Relaxed point defects in ScNbO4 (P2/c)

Each is one defect in a periodic cell, named by the atoms that it adds and removes. Nearby atoms may have rearranged, and its site needn't be the most stable one. Unless it was free, the lattice is the bulk crystal's, which may come from another functional.

One interstitial Sc atom (Nb16O64Sc17, charge +3), loosely relaxed in r2SCAN:
97
Lattice="9.6426 -5.6885 -0.0158 -9.6426 -5.6885 0.0158 0.1735 -5.6885 -10.1837" pbc="T T T"
O 1.518 -9.07 -9.897
O 1.499 -14.774 -9.849
O 1.281 -11.98 -9.762
O -3.507 -11.938 -9.813
O -3.383 -9.05 -9.811
O 6.344 -9.12 -9.802
O 6.149 -11.958 -9.732
O 1.318 -6.291 -9.748
Nb -2.244 -13.074 -8.992
Sc 0.185 -10.336 -8.983
Sc 0.208 -16.053 -8.924
Nb 2.574 -13.085 -8.93
Sc -4.706 -10.364 -8.917
Sc 4.958 -10.333 -8.867
Nb 2.561 -7.461 -8.92
Nb -2.248 -7.382 -8.842
O -5.821 -11.98 -8.098
O -1 -11.964 -8.115
O 3.864 -11.979 -8.088
O -1.203 -9.121 -8.05
O -1.119 -14.744 -8.026
O -5.995 -9.083 -7.992
O 3.616 -9.072 -7.958
O -0.989 -6.248 -8.013
O 6.321 -7.907 -7.356
O 1.515 -13.595 -7.349
O -3.297 -7.917 -7.285
O 1.47 -7.885 -7.303
O -3.553 -10.783 -7.221
O 1.248 -10.726 -7.227
O 6.137 -10.728 -7.162
O 1.277 -5.042 -7.176
Nb 7.4 -9.449 -6.558
Nb -2.229 -9.654 -6.488
Sc 0.137 -12.42 -6.395
Nb -7.052 -9.568 -6.44
Nb 2.472 -9.553 -6.402
Sc 4.9 -6.735 -6.377
Sc -4.669 -6.706 -6.328
Sc 0.124 -6.668 -6.29
O -5.862 -10.767 -5.559
O -1.021 -10.77 -5.566
O 3.744 -10.763 -5.622
O -1.279 -13.588 -5.438
O -1.208 -8.017 -5.448
O -5.995 -7.946 -5.401
O -1.036 -4.916 -5.443
O 3.619 -7.993 -5.331
O -8.175 -8.992 -4.896
O -3.394 -9.243 -4.838
O 6.262 -9.211 -4.771
O 1.428 -9.086 -4.78
O 1.254 -11.961 -4.681
O 6.015 -6.338 -4.656
O -3.552 -6.44 -4.551
O 1.246 -6.207 -4.604
Sc 4.579 -10.175 -3.886
Nb -7.13 -7.443 -3.862
Sc -4.796 -10.377 -3.811
Sc 0.121 -10.371 -3.839
Nb -2.343 -7.91 -3.82
Nb 2.457 -7.441 -3.796
Nb 7.303 -7.432 -3.843
Sc -2.326 -5.031 -3.826
Sc 0.413 -4.443 -3.755
O -1.127 -6.452 -3.092
O -1.048 -12.027 -3.016
O 3.723 -6.284 -2.985
O -5.917 -6.228 -3.028
O -6.11 -9.098 -2.876
O -1.289 -3.52 -2.891
O -1.287 -9.247 -2.814
O 3.498 -9.008 -2.779
O 1.327 -2.336 -2.365
O 1.324 -7.951 -2.253
O -3.476 -8.026 -2.2
O 6.25 -7.905 -2.229
O -3.626 -4.924 -2.205
O 1.19 -10.774 -2.095
O 5.991 -5.087 -2.102
O 1.23 -5.083 -2.032
Sc -4.8 -6.684 -1.338
Sc -0.001 -6.712 -1.324
Sc 4.839 -6.735 -1.268
Nb 2.504 -3.867 -1.258
Sc 0.069 -1.056 -1.301
Nb -2.443 -9.661 -1.163
Nb 2.381 -9.57 -1.223
Nb -2.431 -3.767 -1.104
O -5.943 -5.04 -0.484
O -1.168 -5.043 -0.502
O -1.121 -10.791 -0.431
O -6.154 -7.891 -0.351
O -1.376 -7.924 -0.367
O 3.724 -5.044 -0.438
O 3.457 -7.909 -0.328
O -1.351 -2.218 -0.31

One interstitial Nb atom (Nb17O64Sc16, charge +5), loosely relaxed in r2SCAN:
97
Lattice="9.6426 -5.6885 -0.0158 -9.6426 -5.6885 0.0158 0.1735 -5.6885 -10.1837" pbc="T T T"
O 1.464 -14.776 -9.956
O -3.251 -14.873 -9.874
O -3.343 -9.143 -9.855
O 1.436 -9.078 -9.909
O -3.546 -12.015 -9.763
O 1.324 -11.961 -9.674
O 6.121 -11.986 -9.701
O 1.345 -6.302 -9.706
Nb -2.286 -13.178 -8.968
Sc 0.167 -16.016 -8.948
Nb 2.577 -13.183 -8.921
Sc -4.678 -10.363 -8.913
Sc 0.125 -10.322 -8.902
Sc 4.96 -10.297 -8.928
Nb -2.294 -7.496 -8.919
Nb 2.581 -7.494 -8.873
O 3.809 -11.986 -8.158
O -1.033 -6.277 -8.172
O -5.806 -12.014 -8.064
O -1.051 -11.993 -8.134
O 3.537 -9.182 -7.966
O -6.012 -9.141 -7.968
O -1.153 -14.777 -7.947
O -1.174 -9.089 -7.886
O 1.494 -13.713 -7.36
O 6.284 -7.975 -7.392
O -3.349 -7.972 -7.294
O 1.451 -7.983 -7.279
O -3.54 -10.76 -7.157
O 1.188 -10.839 -7.169
O 6.064 -10.759 -7.208
O 1.267 -5.102 -7.218
Sc 0.054 -12.602 -6.519
Sc -4.778 -6.725 -6.458
Sc 0.071 -6.664 -6.521
Nb -7.078 -9.675 -6.377
Nb 2.433 -9.666 -6.415
Nb -2.304 -9.574 -6.399
Nb 7.37 -9.624 -6.446
Sc 4.984 -6.746 -6.399
O 3.687 -10.798 -5.578
O -1.048 -5.091 -5.552
O -5.865 -10.851 -5.484
O -1.037 -10.78 -5.474
O -6.027 -8.023 -5.425
O 3.604 -8.021 -5.421
O 8.375 -8.005 -5.41
O -1.279 -7.872 -5.369
O -3.392 -9.065 -4.771
O 6.193 -9.146 -4.822
O 1.46 -3.538 -4.809
O 1.172 -12.188 -4.705
O 1.304 -9.355 -4.688
O -3.722 -6.22 -4.723
O 1.216 -6.505 -4.642
O 6.063 -6.333 -4.629
Sc 4.79 -10.347 -3.865
Nb 7.158 -7.673 -3.866
Nb 0.048 -10.906 -3.815
Sc -4.682 -10.341 -3.795
Sc 0.06 -8.007 -3.831
Nb -7.053 -7.658 -3.8
Nb -2.676 -7.417 -3.835
Nb 2.791 -7.416 -3.828
Sc 0.057 -4.648 -3.832
O -1.179 -9.368 -2.976
O -1.101 -6.511 -3.019
O -5.949 -6.332 -3.027
O -1.053 -12.205 -2.949
O 3.511 -9.06 -2.886
O 3.835 -6.22 -2.937
O -1.349 -3.545 -2.851
O -6.082 -9.143 -2.84
O 1.394 -7.871 -2.29
O 1.383 -2.315 -2.268
O 1.158 -10.778 -2.183
O -3.484 -8.022 -2.238
O 6.147 -8.021 -2.229
O -3.667 -5.16 -2.16
O 1.159 -5.089 -2.11
O 6.069 -5.105 -2.101
Nb 2.427 -9.57 -1.258
Sc -4.868 -6.748 -1.261
Nb -2.451 -3.991 -1.266
Nb -2.326 -9.666 -1.234
Sc 4.891 -6.723 -1.201
Nb 2.391 -3.937 -1.239
Sc 0.046 -6.664 -1.14
Sc 0.068 -1.241 -1.125
O -1.074 -10.845 -0.495
O -5.986 -5.072 -0.484
O 3.692 -5.071 -0.468
O -1.338 -7.984 -0.384
O 3.466 -7.972 -0.361
O -1.155 -5.106 -0.44
O -1.38 -2.343 -0.296
O 3.479 -2.292 -0.282

One interstitial Nb atom (Nb17O64Sc16, charge +4, atomic moments summing to 0.9 μB), loosely relaxed in r2SCAN:
97
Lattice="9.6426 -5.6885 -0.0158 -9.6426 -5.6885 0.0158 0.1735 -5.6885 -10.1837" pbc="T T T"
O -3.273 -14.859 -9.868
O 1.465 -14.782 -9.949
O -3.339 -9.146 -9.857
O 1.451 -9.096 -9.901
O -3.547 -12.016 -9.756
O 1.318 -11.976 -9.677
O 6.123 -11.993 -9.713
O 1.333 -6.307 -9.714
Nb -2.282 -13.181 -8.962
Sc 0.159 -16.016 -8.94
Nb 2.574 -13.188 -8.914
Sc -4.677 -10.366 -8.913
Sc 0.129 -10.326 -8.906
Sc 4.964 -10.309 -8.93
Nb -2.287 -7.5 -8.927
Nb 2.571 -7.493 -8.882
O -1.029 -6.289 -8.166
O -5.808 -12.016 -8.071
O -1.044 -11.997 -8.129
O 3.809 -11.994 -8.146
O 3.56 -9.17 -7.975
O -6.016 -9.146 -7.969
O -1.165 -14.787 -7.945
O -1.176 -9.095 -7.893
O 1.484 -13.714 -7.357
O 6.286 -7.975 -7.386
O -3.347 -7.971 -7.302
O 1.457 -7.989 -7.285
O -3.543 -10.753 -7.16
O 1.204 -10.839 -7.183
O 6.066 -10.765 -7.208
O 1.266 -5.106 -7.216
Sc 0.063 -12.583 -6.495
Sc 0.075 -6.672 -6.511
Nb -7.082 -9.673 -6.368
Nb 2.465 -9.677 -6.428
Nb -2.307 -9.569 -6.395
Nb 7.355 -9.621 -6.422
Sc -4.768 -6.735 -6.443
Sc 4.996 -6.743 -6.4
O 3.718 -10.802 -5.579
O -1.042 -5.093 -5.557
O -5.873 -10.861 -5.489
O -1.037 -10.768 -5.492
O -6.031 -8.032 -5.428
O 3.635 -8.021 -5.44
O 8.371 -7.992 -5.416
O -1.277 -7.881 -5.369
O -3.403 -9.067 -4.772
O 6.212 -9.148 -4.812
O 1.457 -3.555 -4.804
O 1.199 -12.191 -4.716
O 1.398 -9.305 -4.723
O -3.703 -6.237 -4.712
O 1.207 -6.514 -4.636
O 6.06 -6.329 -4.633
Sc 4.818 -10.342 -3.863
Nb 2.786 -7.436 -3.859
Nb 0.057 -10.803 -3.826
Sc -4.705 -10.342 -3.798
Sc 0.058 -8.069 -3.829
Nb -7.092 -7.617 -3.818
Nb 7.207 -7.618 -3.842
Nb -2.67 -7.437 -3.802
Sc 0.056 -4.673 -3.831
O -1.092 -6.514 -3.024
O -5.944 -6.329 -3.026
O -1.084 -12.192 -2.941
O -1.282 -9.306 -2.935
O 3.519 -9.066 -2.887
O 3.818 -6.238 -2.945
O -1.342 -3.555 -2.855
O -6.098 -9.149 -2.847
O 1.393 -7.88 -2.29
O 1.388 -2.304 -2.259
O 1.153 -10.766 -2.167
O -3.519 -8.02 -2.219
O 6.148 -8.031 -2.23
O -3.657 -5.17 -2.154
O 1.155 -5.092 -2.104
O 6.038 -5.112 -2.097
Nb 2.426 -9.566 -1.262
Sc -4.881 -6.743 -1.258
Nb -2.446 -3.985 -1.274
Nb 2.402 -3.934 -1.255
Nb -2.351 -9.677 -1.23
Sc 4.884 -6.735 -1.215
Sc 0.053 -1.211 -1.161
Sc 0.041 -6.673 -1.148
O -1.09 -10.841 -0.478
O -5.984 -5.065 -0.482
O 3.69 -5.078 -0.467
O -1.342 -7.988 -0.375
O 3.464 -7.971 -0.356
O -1.153 -5.108 -0.443
O -1.37 -2.34 -0.3
O 3.472 -2.288 -0.289

O in place of one Sc atom (Nb16O65Sc15, charge +1), loosely relaxed in r2SCAN:
96
Lattice="9.6426 -5.6885 -0.0158 -9.6426 -5.6885 0.0158 0.1735 -5.6885 -10.1837" pbc="T T T"
O -3.393 -9.12 -9.926
O -3.213 -14.794 -9.805
O -3.525 -11.944 -9.771
O 1.541 -9.139 -9.849
O 1.417 -6.347 -9.757
O 1.274 -12.021 -9.721
O 6.045 -12.019 -9.734
O 0.954 -14.825 -9.544
Nb -2.231 -13.052 -9.056
Sc 5.004 -10.303 -8.955
Sc -4.698 -10.308 -8.876
Sc 0.151 -10.307 -8.917
Nb -2.265 -7.464 -8.93
Nb 2.571 -7.462 -8.899
O 0.127 -15.54 -8.85
Nb 2.541 -13.052 -8.766
O -0.755 -14.802 -8.168
O -5.743 -12.018 -8.09
O -0.971 -12.007 -8.107
O 3.834 -11.944 -8.059
O -1.118 -6.353 -8.058
O -6.134 -9.112 -8.012
O -1.232 -9.137 -7.977
O 3.699 -9.119 -7.902
O 6.534 -8.001 -7.398
O -3.414 -8.007 -7.347
O 1.48 -7.97 -7.316
O 1.461 -13.599 -7.231
O -3.533 -10.798 -7.196
O 1.29 -10.763 -7.2
O 6.103 -10.74 -7.212
O 1.34 -5.124 -7.099
Sc 0.082 -6.696 -6.474
Nb -2.313 -9.581 -6.375
Nb 2.552 -9.596 -6.375
Sc 4.987 -6.766 -6.406
Sc 0.076 -12.354 -6.326
Nb -7.117 -9.628 -6.34
Nb 7.259 -9.589 -6.275
Sc -4.674 -6.77 -6.333
O -5.812 -10.781 -5.564
O 3.799 -10.776 -5.56
O -1.02 -5.02 -5.602
O -1.034 -10.727 -5.536
O 8.388 -7.957 -5.438
O -6.048 -7.944 -5.382
O -1.251 -7.933 -5.431
O 3.582 -7.924 -5.422
O 6.201 -9.16 -4.79
O -3.406 -9.135 -4.781
O -8.202 -9.136 -4.735
O 1.477 -9.144 -4.742
O 6.058 -6.352 -4.654
O -3.57 -6.319 -4.651
O 1.187 -6.307 -4.657
O 1.212 -11.994 -4.613
Nb 2.437 -7.445 -3.884
Sc 4.902 -10.464 -3.84
Sc -4.752 -10.365 -3.811
Sc 0.081 -10.324 -3.804
Nb -7.193 -7.506 -3.809
Nb -2.317 -7.513 -3.813
Nb 7.342 -7.45 -3.782
Sc 0.052 -4.635 -3.838
O -1.049 -12 -2.991
O 3.719 -6.353 -3.004
O -5.938 -6.309 -2.981
O -1.073 -6.311 -3.034
O 3.596 -9.16 -2.89
O -1.307 -9.141 -2.884
O -1.341 -3.457 -2.899
O -6.102 -9.132 -2.845
O 1.399 -7.958 -2.222
O -3.46 -7.941 -2.245
O 6.197 -7.925 -2.239
O 1.388 -2.235 -2.208
O -3.661 -5.087 -2.09
O 5.941 -5.093 -2.076
O 1.166 -5.037 -2.106
O 1.146 -10.692 -2.028
Nb 2.544 -9.587 -1.413
Nb -2.386 -9.637 -1.275
Sc -4.834 -6.767 -1.296
Sc 4.796 -6.76 -1.257
Sc 0.056 -6.669 -1.32
Nb -2.419 -3.907 -1.269
Nb 2.447 -3.891 -1.269
Sc 0.047 -0.995 -1.162
O -1.232 -10.835 -0.527
O -1.316 -7.923 -0.402
O -5.968 -5.055 -0.435
O -1.156 -5.081 -0.449
O 3.662 -5.113 -0.447
O 3.225 -8.02 -0.26
O -1.341 -2.287 -0.322
O 3.546 -2.316 -0.297

O in place of one Sc atom (Nb16O65Sc15, charge -1), loosely relaxed in r2SCAN:
96
Lattice="9.6426 -5.6885 -0.0158 -9.6426 -5.6885 0.0158 0.1735 -5.6885 -10.1837" pbc="T T T"
O 1.211 -14.693 -10.182
O -3.34 -9.159 -9.866
O 1.525 -9.173 -9.882
O 6.385 -9.182 -9.839
O 1.442 -6.444 -9.846
O -3.555 -12.038 -9.693
O 1.294 -12.005 -9.687
O 6.073 -12.025 -9.738
O 0.168 -15.597 -9.644
Nb 2.562 -13.159 -8.854
Sc -4.678 -10.383 -8.897
Sc 0.164 -10.329 -8.889
Sc 4.976 -10.346 -8.92
Nb -2.274 -7.475 -8.895
Nb 2.572 -7.502 -8.899
Nb -2.238 -13.178 -8.838
O -5.809 -12.016 -8.07
O 3.815 -12.012 -8.088
O -1.023 -11.939 -8.078
O -1.124 -6.333 -8.066
O -6.103 -9.159 -8.039
O 3.596 -9.192 -7.953
O -1.233 -9.137 -7.965
O -1.242 -14.641 -7.815
O 1.462 -13.636 -7.311
O -3.404 -7.983 -7.299
O 1.436 -7.991 -7.336
O 6.199 -7.931 -7.312
O -3.571 -10.766 -7.165
O 1.249 -10.793 -7.156
O 6.064 -10.748 -7.184
O 1.353 -5.158 -7.119
Sc 0.101 -6.63 -6.493
Sc 0.066 -12.458 -6.368
Nb -7.17 -9.628 -6.391
Nb -2.32 -9.599 -6.374
Nb 2.508 -9.616 -6.36
Nb 7.354 -9.569 -6.391
Sc -4.687 -6.721 -6.334
Sc 4.909 -6.718 -6.348
O -1.051 -10.758 -5.546
O 3.783 -10.764 -5.535
O -5.839 -10.723 -5.525
O -1.057 -5.057 -5.509
O -6.053 -7.925 -5.399
O -1.229 -7.918 -5.448
O 3.539 -7.944 -5.446
O 8.385 -7.931 -5.347
O -8.217 -9.136 -4.763
O -3.368 -9.13 -4.751
O 1.428 -9.149 -4.757
O 6.241 -9.106 -4.755
O 1.193 -12.038 -4.644
O -3.584 -6.328 -4.613
O 1.178 -6.309 -4.647
O 6.036 -6.306 -4.613
Nb -2.251 -7.475 -3.872
Nb 2.445 -7.439 -3.875
Sc 0.052 -10.373 -3.832
Sc 4.943 -10.366 -3.838
Sc -4.749 -10.346 -3.812
Nb -7.149 -7.49 -3.831
Nb 7.282 -7.472 -3.781
Sc 0.062 -4.639 -3.807
O -5.902 -6.324 -2.981
O -1.065 -6.326 -2.966
O 3.741 -6.329 -3.013
O -1.113 -11.976 -2.924
O -6.097 -9.134 -2.86
O -1.275 -9.102 -2.897
O 3.565 -9.134 -2.902
O -1.296 -3.434 -2.832
O 1.396 -7.966 -2.303
O 1.232 -10.82 -2.166
O -3.433 -7.963 -2.22
O 6.176 -7.957 -2.208
O 1.391 -2.292 -2.24
O -3.635 -5.088 -2.071
O 1.191 -5.101 -2.088
O 6.025 -5.074 -2.047
Nb 2.478 -9.647 -1.401
Nb -2.452 -9.463 -1.306
Sc 4.797 -6.767 -1.26
Nb 2.443 -3.919 -1.278
Sc 0.069 -6.783 -1.234
Sc -4.809 -6.739 -1.237
Nb -2.385 -3.921 -1.239
Sc 0.081 -1.073 -1.245
O -0.817 -10.492 -0.515
O -5.959 -5.075 -0.454
O 3.689 -5.114 -0.464
O -1.095 -5.05 -0.447
O 3.348 -7.992 -0.333
O -1.433 -7.84 -0.347
O 3.553 -2.334 -0.304
O -1.361 -2.216 -0.321

O in place of one Sc atom (Nb16O65Sc15, charge -3), loosely relaxed in r2SCAN:
96
Lattice="9.6426 -5.6885 -0.0158 -9.6426 -5.6885 0.0158 0.1735 -5.6885 -10.1837" pbc="T T T"
O -3.333 -9.161 -9.865
O 1.502 -9.151 -9.841
O 6.3 -9.148 -9.838
O 1.364 -6.412 -9.792
O -3.554 -12.024 -9.68
O 6.063 -12.031 -9.727
O 1.307 -11.939 -9.683
O 1.98 -15.219 -9.377
Nb -2.27 -13.216 -8.865
Nb 2.519 -13.219 -8.909
Sc -4.706 -10.359 -8.911
Sc 4.946 -10.37 -8.915
Sc 0.147 -10.346 -8.897
Nb -2.252 -7.461 -8.909
Nb 2.535 -7.468 -8.897
O -5.832 -11.987 -8.066
O -1.012 -12.006 -8.098
O 3.779 -12.04 -8.108
O 3.59 -9.172 -7.957
O -1.228 -9.146 -7.97
O -1.1 -6.357 -8.037
O -1.275 -14.753 -7.918
O -5.887 -9.061 -7.812
O 1.473 -13.619 -7.279
O -3.35 -7.95 -7.298
O 1.44 -7.973 -7.31
O 6.213 -7.926 -7.295
O -3.566 -10.754 -7.165
O 1.227 -10.769 -7.158
O 6.034 -10.765 -7.184
O 1.368 -5.155 -7.015
Sc 0.077 -12.439 -6.363
Nb -2.312 -9.576 -6.37
Nb 2.508 -9.616 -6.37
Nb 7.357 -9.601 -6.435
Sc -4.742 -6.781 -6.367
Sc 0.092 -6.654 -6.436
Nb -7.134 -9.598 -6.348
Sc 4.908 -6.687 -6.348
O -1.05 -10.755 -5.557
O 3.765 -10.778 -5.551
O -5.847 -10.745 -5.481
O -1.06 -5.064 -5.513
O 3.564 -7.963 -5.44
O 8.376 -7.956 -5.42
O -1.245 -7.941 -5.409
O -6.065 -7.929 -5.316
O 1.427 -9.158 -4.767
O -3.401 -9.129 -4.774
O 6.235 -9.137 -4.77
O 1.416 -3.442 -4.733
O 1.191 -12.015 -4.643
O -3.61 -6.329 -4.648
O 1.18 -6.343 -4.607
O 6.033 -6.31 -4.617
Nb 2.471 -7.477 -3.855
Sc 0.038 -10.353 -3.821
Sc 4.896 -10.364 -3.834
Sc -4.756 -10.305 -3.783
Nb -7.201 -7.476 -3.77
Nb -2.34 -7.481 -3.812
Nb 7.274 -7.511 -3.829
Sc 0.057 -4.672 -3.807
O -1.074 -12.051 -3.042
O -5.913 -6.326 -2.98
O -1.078 -6.343 -2.963
O 3.732 -6.329 -3.016
O 3.515 -9.16 -2.862
O -1.313 -9.144 -2.875
O -1.307 -3.467 -2.854
O -6.145 -9.133 -2.829
O -3.495 -7.952 -2.28
O 1.365 -7.946 -2.308
O 6.19 -7.958 -2.216
O 1.354 -2.258 -2.194
O 1.181 -10.776 -2.112
O -3.622 -5.095 -2.102
O 1.159 -5.08 -2.067
O 5.943 -5.054 -2.078
Nb 2.393 -9.581 -1.275
Sc 4.834 -6.717 -1.289
Nb -2.381 -9.598 -1.225
Sc 0.048 -6.758 -1.224
Sc -4.804 -6.739 -1.238
Nb -2.396 -3.925 -1.25
Nb 2.41 -3.896 -1.249
Sc -0.009 -0.983 -1.207
O -1.244 -10.841 -0.574
O -5.885 -5.067 -0.51
O 3.671 -5.081 -0.466
O -1.468 -7.865 -0.382
O 3.423 -7.918 -0.356
O -1.119 -5.076 -0.45
O -1.343 -2.282 -0.314
O 3.494 -2.287 -0.303
O 0.865 -8.86 -0.102

O in place of one Sc atom (Nb16O65Sc15, charge -2, atomic moments summing to 0.9 μB), loosely relaxed in r2SCAN:
96
Lattice="9.6426 -5.6885 -0.0158 -9.6426 -5.6885 0.0158 0.1735 -5.6885 -10.1837" pbc="T T T"
O -3.355 -9.146 -9.87
O 6.325 -9.137 -9.854
O 1.511 -9.183 -9.835
O 1.352 -6.435 -9.791
O 1.278 -12.083 -9.682
O -3.549 -12.019 -9.689
O 6.042 -12.023 -9.719
O 1.747 -15.345 -9.434
Nb -2.249 -13.202 -8.886
Sc -4.696 -10.371 -8.924
Sc 0.141 -10.356 -8.885
Sc 4.983 -10.306 -8.913
Nb -2.265 -7.45 -8.908
Nb 2.536 -7.485 -8.889
Nb 2.622 -13.107 -8.788
O -5.838 -11.987 -8.074
O -1.009 -11.992 -8.09
O -1.105 -6.338 -8.05
O 3.823 -11.94 -8.028
O -1.229 -9.137 -7.983
O -1.24 -14.735 -7.934
O 3.604 -9.155 -7.932
O -5.989 -9.075 -7.921
O 1.492 -13.608 -7.271
O 1.436 -7.974 -7.299
O -3.367 -7.946 -7.3
O 6.231 -7.925 -7.32
O 1.263 -10.78 -7.172
O -3.576 -10.746 -7.174
O 6.067 -10.744 -7.184
O 1.353 -5.142 -7.064
Sc 0.078 -12.435 -6.358
Nb -2.315 -9.576 -6.382
Nb 2.52 -9.608 -6.352
Nb 7.386 -9.575 -6.443
Sc 0.083 -6.652 -6.442
Sc 4.912 -6.701 -6.362
Nb -7.15 -9.611 -6.347
Sc -4.673 -6.735 -6.296
O -1.044 -10.749 -5.571
O -5.842 -10.735 -5.502
O 3.789 -10.749 -5.523
O -1.039 -5.048 -5.525
O -1.244 -7.936 -5.419
O 3.556 -7.94 -5.423
O 8.385 -7.945 -5.413
O -6.051 -7.914 -5.347
O -3.395 -9.127 -4.782
O 6.247 -9.126 -4.779
O 1.417 -3.444 -4.751
O 1.434 -9.155 -4.748
O 1.204 -12.019 -4.647
O -3.578 -6.306 -4.616
O 1.176 -6.327 -4.613
O 6.03 -6.307 -4.627
Sc 0.039 -10.37 -3.835
Sc -4.746 -10.314 -3.784
Sc 4.931 -10.347 -3.818
Nb -7.172 -7.476 -3.787
Nb -2.325 -7.501 -3.804
Nb 2.453 -7.462 -3.85
Nb 7.257 -7.511 -3.824
Sc 0.047 -4.644 -3.805
O -1.082 -12.048 -3.041
O -5.899 -6.326 -2.982
O -1.078 -6.327 -2.986
O 3.724 -6.331 -3.003
O 3.529 -9.159 -2.851
O -1.29 -9.147 -2.876
O -6.136 -9.14 -2.838
O -1.315 -3.455 -2.842
O -3.494 -7.969 -2.291
O 1.382 -7.934 -2.26
O 6.167 -7.96 -2.218
O 1.369 -2.261 -2.205
O 1.188 -10.791 -2.125
O -3.622 -5.097 -2.079
O 1.158 -5.07 -2.066
O 5.942 -5.078 -2.066
Nb 2.421 -9.606 -1.325
Sc 0.02 -6.727 -1.262
Sc 4.803 -6.738 -1.265
Nb 2.424 -3.896 -1.254
Nb -2.378 -9.613 -1.24
Sc -4.789 -6.762 -1.244
Nb -2.402 -3.916 -1.237
Sc -0.01 -1.013 -1.225
O -1.215 -10.826 -0.555
O -5.906 -5.073 -0.51
O -1.473 -7.854 -0.412
O -1.111 -5.061 -0.442
O 3.654 -5.101 -0.431
O 3.336 -7.963 -0.286
O -1.356 -2.265 -0.315
O 3.501 -2.3 -0.296
O 0.734 -9.059 -0.097

O in place of one Nb atom (Nb15O65Sc16, charge +1), loosely relaxed in r2SCAN:
96
Lattice="9.6426 -5.6885 -0.0158 -9.6426 -5.6885 0.0158 0.1735 -5.6885 -10.1837" pbc="T T T"
O -3.308 -14.828 -9.858
O 1.397 -14.839 -9.898
O 1.529 -9.165 -9.846
O -3.298 -9.149 -9.836
O 1.267 -6.312 -9.771
O 5.986 -12.061 -9.691
O -3.538 -12.033 -9.708
O 1.448 -12.047 -9.403
Sc 4.917 -10.315 -8.953
Sc 0.084 -16.057 -8.901
Nb -2.259 -13.162 -8.897
Sc -4.684 -10.361 -8.908
Nb -2.323 -7.484 -8.887
Nb 2.538 -7.445 -8.92
Sc 0.091 -10.22 -8.842
O 2.227 -12.759 -8.613
O -5.863 -11.974 -8.065
O -1.032 -11.951 -8.102
O -1.048 -6.304 -8.089
O -1.186 -14.784 -7.929
O -5.921 -9.101 -7.918
O -1.253 -9.072 -7.906
O 3.693 -8.996 -7.917
O 3.545 -11.572 -7.794
O 1.532 -13.322 -7.551
O -3.371 -7.923 -7.27
O 1.473 -7.936 -7.336
O 6.311 -7.937 -7.316
O -3.579 -10.762 -7.161
O 6.033 -10.737 -7.216
O 1.247 -4.969 -7.216
O 1.112 -10.645 -7.11
Nb -6.993 -9.573 -6.455
Nb 2.615 -9.685 -6.436
Nb 7.32 -9.606 -6.381
Sc 4.904 -6.779 -6.389
Sc -4.774 -6.72 -6.371
Sc 0.098 -6.709 -6.392
Sc 0.012 -12.332 -6.343
Nb -2.364 -9.587 -6.334
O -5.888 -10.788 -5.555
O -1.093 -10.754 -5.517
O -1.048 -5.063 -5.538
O 3.797 -10.742 -5.41
O 3.566 -7.979 -5.405
O 8.392 -7.959 -5.427
O -6.077 -7.948 -5.411
O -1.22 -7.949 -5.38
O -8.23 -9.059 -4.87
O 1.528 -9.165 -4.755
O 6.257 -9.146 -4.77
O 1.204 -11.989 -4.672
O -3.41 -9.111 -4.74
O 1.197 -6.286 -4.658
O 6.011 -6.329 -4.656
O -3.593 -6.319 -4.647
Nb 2.425 -7.463 -3.875
Sc 0.112 -4.585 -3.851
Sc 4.983 -10.408 -3.782
Sc -4.794 -10.344 -3.838
Sc 0.083 -10.295 -3.847
Nb -7.213 -7.476 -3.822
Nb -2.327 -7.467 -3.814
Nb 7.289 -7.467 -3.843
O 3.727 -6.323 -3.06
O -1.087 -11.994 -3.033
O -5.912 -6.345 -2.987
O -1.053 -6.314 -2.986
O -6.138 -9.145 -2.857
O -1.27 -9.099 -2.844
O -1.266 -3.447 -2.837
O 3.663 -9.043 -2.738
O 1.342 -2.309 -2.261
O 1.148 -10.845 -2.16
O 1.393 -8.021 -2.246
O -3.428 -7.925 -2.218
O 6.294 -7.917 -2.208
O 1.176 -5.124 -2.056
O 5.979 -5.04 -2.126
O -3.629 -5.077 -2.014
O 3.841 -8.456 -1.404
Sc 4.903 -6.649 -1.356
Nb -2.393 -9.57 -1.274
Sc -4.831 -6.759 -1.251
Sc 0.027 -6.788 -1.327
Nb 2.432 -3.927 -1.28
Sc -0.032 -1.083 -1.306
Nb -2.335 -3.918 -1.24
Nb 2.245 -9.724 -1.113
O -1.181 -10.79 -0.476
O 3.645 -5.156 -0.465
O -6.042 -5.171 -0.378
O -1.049 -5.095 -0.431
O -1.322 -7.947 -0.307
O -1.323 -2.29 -0.251
O 3.484 -2.318 -0.302
